Relaxed surfaces of MoS4 (Pm)

Miller indices refer to the conventional cell with roughly a = 5.5 Å, b = 13.8 Å, c = 6.3 Å, beta = 90.0°. A slab's termination, or an adsorbate's site, needn't be the most stable one. Unless it was free, the lattice is the bulk crystal's, which may come from another functional.

A (010) slab (4 Mo and 16 S atoms), relaxed in r2SCAN+rVV10 with the first 7 atoms held:
20
Lattice="5.4917 0 0 0.0354 6.3391 0 0 0 25.1391" pbc="T T F"
S 0.893 1.511 10.416
S 3.651 3.096 10.409
S 0.91 4.679 10.41
S 3.668 6.274 10.404
S 2.746 4.923 13.343
S 2.47 2.963 13.909
S 4.644 5.472 13.904
S 0.893 1.512 7.294
S 3.649 3.1 7.296
S 0.914 4.681 7.298
S 3.666 6.267 7.296
Mo 2.723 1.516 8.85
Mo 5.48 3.096 8.852
Mo 2.744 4.685 8.857
Mo 5.499 6.269 8.852
S 4.448 0.259 15.616
S 1.347 2.964 15.625
S 2.56 2.9 17.275
S 4.715 5.431 17.29
S 2.864 4.826 17.94

A (010) slab (8 Mo and 32 S atoms), relaxed in r2SCAN+rVV10:
40
Lattice="8.364 0 0 -1.1988 8.3244 0 0 0 28.0663" pbc="T T F"
S 5.4 0.285 7.104
S 4.832 4.464 7.337
S 6.958 0.871 8.321
S 2.657 8.019 8.335
S 6.475 4.214 8.549
S 3.175 4.679 8.534
S 6.291 2.403 9.501
S 3.33 6.482 9.508
S 6.993 0.791 12.475
S 1.619 1.836 12.472
S 4.602 2.88 12.481
S 7.592 3.918 12.479
S 2.213 4.95 12.483
S 5.201 5.992 12.476
S -0.175 7.036 12.469
S 2.808 8.084 12.478
Mo 0.425 0.446 14.027
Mo 3.411 1.489 14.034
Mo 6.398 2.527 14.034
Mo 1.019 3.564 14.036
Mo 4.008 4.608 14.039
Mo 6.994 5.651 14.032
Mo 1.617 6.689 14.032
Mo 4.602 7.726 14.03
S 6.994 0.787 15.584
S 1.619 1.829 15.59
S 4.606 2.874 15.597
S 7.589 3.922 15.589
S 2.211 4.953 15.591
S 5.201 5.999 15.594
S -0.179 7.042 15.585
S 2.811 8.08 15.588
S -0.253 2.32 18.558
S 1.51 6.565 18.565
S 2.892 0.052 19.517
S 7.956 0.516 19.533
S 7.438 3.857 19.731
S 2.177 5.033 19.746
S 1.249 0.302 20.729
S 0.619 4.447 20.962
